Relaxed structures: Fm-3m BaO(100) on R-3m MgAl2Se4(0001)

5 cells of BaO(100) on 6 of MgAl2Se4(0001), with [011] along [1-210]; the film is strained by +3.2% and −0.7% in the plane and −0.6% along its normal. The learned potential PET-MAD placed the film on the substrate, for up to three pairs of terminations. DFT then relaxed up to 6 Å on each side of the interface, with the rest of the substrate held and the rest of the film rigid, and the same atoms of each slab alone.

The interface (24 Al, 35 Ba, 12 Mg, 35 O and 48 Se atoms), relaxed in r2SCAN+rVV10:
154
Lattice="3.8742 0 0 0 20.1307 0 0 0 56" pbc="T T F"
Se 1.94 1.104 6.838
Se 0.003 4.459 6.838
Se 1.94 7.814 6.838
Se 0.003 11.169 6.838
Se 1.94 14.524 6.838
Se 0.003 17.88 6.838
Al 0.003 2.222 7.898
Al 1.94 5.577 7.898
Al 0.003 8.932 7.898
Al 1.94 12.288 7.898
Al 0.003 15.643 7.898
Al 1.94 18.998 7.898
Se 0.001 2.236 10.181
Se 1.938 5.591 10.181
Se 0.001 8.946 10.181
Se 1.938 12.301 10.181
Se 0.001 15.656 10.181
Se 1.938 19.012 10.181
Mg 1.937 1.118 11.615
Mg 0 4.473 11.615
Mg 1.937 7.829 11.615
Mg 0 11.184 11.615
Mg 1.937 14.539 11.615
Mg 0 17.894 11.615
Se 0 0 13.048
Se 1.937 3.355 13.048
Se 0 6.71 13.048
Se 1.937 10.065 13.048
Se 0 13.421 13.048
Se 1.937 16.776 13.048
Al 0 0 15.332
Al 1.937 3.355 15.332
Al 0 6.71 15.332
Al 1.937 10.065 15.332
Al 0 13.421 15.332
Al 1.937 16.776 15.332
Se 1.937 1.118 16.385
Se 0 4.473 16.385
Se 1.937 7.829 16.385
Se 0 11.184 16.385
Se 1.937 14.539 16.385
Se 0 17.894 16.385
Se 0 0 19.703
Se 1.937 3.355 19.703
Se 0 6.71 19.703
Se 1.937 10.065 19.703
Se 0 13.421 19.703
Se 1.937 16.776 19.703
Al 1.937 1.118 20.755
Al 0 4.473 20.755
Al 1.937 7.829 20.755
Al 0 11.184 20.755
Al 1.937 14.539 20.755
Al 0 17.894 20.755
Se 1.937 1.118 23.04
Se 0 4.473 23.04
Se 1.937 7.829 23.04
Se 0 11.184 23.04
Se 1.937 14.539 23.04
Se 0 17.894 23.04
Mg 0 0 24.472
Mg 1.937 3.355 24.472
Mg 0 6.71 24.472
Mg 1.937 10.065 24.472
Mg 0 13.421 24.472
Mg 1.937 16.776 24.472
Se 0 2.236 25.917
Se 1.937 5.588 25.915
Se 0 8.949 25.913
Se 1.937 12.305 25.911
Se 0 15.657 25.903
Se 1.937 19.009 25.911
Al 3.873 2.231 28.201
Al 1.936 5.591 28.202
Al 3.873 8.974 28.198
Al 1.936 12.312 28.198
Al 3.874 15.649 28.187
Al 1.937 18.986 28.196
Se 3.873 6.721 29.229
Se 3.873 20.119 29.233
Se 1.936 3.355 29.269
Se 1.937 10.083 29.272
Se 3.873 13.422 29.261
Se 1.937 16.757 29.266
Ba 0.013 3.274 32.722
Ba 0.03 11.321 32.715
Ba 0.026 15.353 32.721
Ba 0.004 7.298 32.772
O 1.871 13.376 32.847
Ba 0.005 19.379 32.768
O 1.871 1.302 32.869
O 1.873 5.325 32.867
O 1.864 9.344 32.879
O 1.86 17.414 32.882
Ba 1.944 1.271 35.449
O 3.872 3.283 35.372
O 3.871 7.306 35.403
O 0.005 11.339 35.359
Ba 1.949 13.341 35.431
O 0.003 15.353 35.359
O 3.872 19.388 35.401
Ba 1.946 5.284 35.45
Ba 1.955 9.327 35.451
Ba 1.956 17.363 35.451
O 1.937 1.268 38.195
Ba 3.874 3.281 38.195
O 1.937 5.294 38.195
Ba 3.874 7.307 38.195
O 1.937 9.32 38.195
Ba 3.874 11.333 38.195
O 1.937 13.346 38.195
Ba 3.874 15.36 38.195
O 1.937 17.373 38.195
Ba 3.874 19.386 38.195
Ba 1.937 1.268 40.936
O 3.874 3.281 40.936
Ba 1.937 5.294 40.936
O 3.874 7.307 40.936
Ba 1.937 9.32 40.936
O 3.874 11.333 40.936
Ba 1.937 13.346 40.936
O 3.874 15.36 40.936
Ba 1.937 17.373 40.936
O 3.874 19.386 40.936
O 1.937 1.268 43.677
Ba 3.874 3.281 43.677
O 1.937 5.294 43.677
Ba 3.874 7.307 43.677
O 1.937 9.32 43.677
Ba 3.874 11.333 43.677
O 1.937 13.346 43.677
Ba 3.874 15.36 43.677
O 1.937 17.373 43.677
Ba 3.874 19.386 43.677
Ba 1.941 1.272 46.434
Ba 1.941 5.298 46.434
Ba 1.941 9.324 46.434
Ba 1.941 13.35 46.434
Ba 1.941 17.376 46.434
O 3.863 3.282 46.493
O 3.863 7.308 46.493
O 3.863 11.335 46.493
O 3.863 15.361 46.493
O 3.863 19.387 46.493
O 1.93 1.257 49.006
O 1.93 5.283 49.006
O 1.93 9.309 49.006
O 1.93 13.336 49.006
O 1.93 17.362 49.006
Ba 3.873 3.28 49.133
Ba 3.873 7.306 49.133
Ba 3.873 11.332 49.133
Ba 3.873 15.358 49.133
Ba 3.873 19.384 49.133

The strained slab of Fm-3m BaO(100) alone (35 Ba and 35 O atoms), relaxed in r2SCAN+rVV10:
70
Lattice="3.8742 0 0 0 20.1307 0 0 0 30.24" pbc="T T F"
Ba 3.873 3.268 6.935
Ba 0.002 7.295 6.935
Ba 0.009 11.32 6.936
Ba 0 15.345 6.935
Ba 0 19.372 6.934
O 1.95 1.224 7.06
O 1.958 5.25 7.061
O 1.95 9.276 7.062
O 1.938 13.302 7.061
O 1.944 17.328 7.059
Ba 1.937 1.261 9.632
O 0.005 3.271 9.557
Ba 1.937 5.288 9.632
O 0.008 7.298 9.558
Ba 1.94 9.314 9.633
O 0.004 11.325 9.558
Ba 1.939 13.34 9.633
O 0.002 15.35 9.556
Ba 1.939 17.366 9.631
O 0.003 19.375 9.556
O 1.942 1.262 12.389
Ba 0.005 3.276 12.389
O 1.942 5.289 12.389
Ba 0.005 7.302 12.389
O 1.942 9.315 12.389
Ba 0.005 11.328 12.389
O 1.942 13.341 12.389
Ba 0.005 15.354 12.389
O 1.942 17.367 12.389
Ba 0.005 19.38 12.389
Ba 1.942 1.262 15.13
O 0.005 3.276 15.13
Ba 1.942 5.289 15.13
O 0.005 7.302 15.13
Ba 1.942 9.315 15.13
O 0.005 11.328 15.13
Ba 1.942 13.341 15.13
O 0.005 15.354 15.13
Ba 1.942 17.367 15.13
O 0.005 19.38 15.13
O 1.942 1.262 17.871
Ba 0.005 3.276 17.871
O 1.942 5.289 17.871
Ba 0.005 7.302 17.871
O 1.942 9.315 17.871
Ba 0.005 11.328 17.871
O 1.942 13.341 17.871
Ba 0.005 15.354 17.871
O 1.942 17.367 17.871
Ba 0.005 19.38 17.871
Ba 1.947 1.266 20.628
Ba 1.947 5.292 20.628
Ba 1.947 9.318 20.628
Ba 1.947 13.344 20.628
Ba 1.947 17.371 20.628
O 3.869 3.277 20.686
O 3.869 7.303 20.686
O 3.869 11.329 20.686
O 3.869 15.355 20.686
O 3.869 19.381 20.686
O 1.935 1.252 23.199
O 1.935 5.278 23.199
O 1.935 9.304 23.199
O 1.935 13.33 23.199
O 1.935 17.356 23.199
Ba 0.004 3.274 23.326
Ba 0.004 7.3 23.326
Ba 0.004 11.326 23.326
Ba 0.004 15.352 23.326
Ba 0.004 19.378 23.326
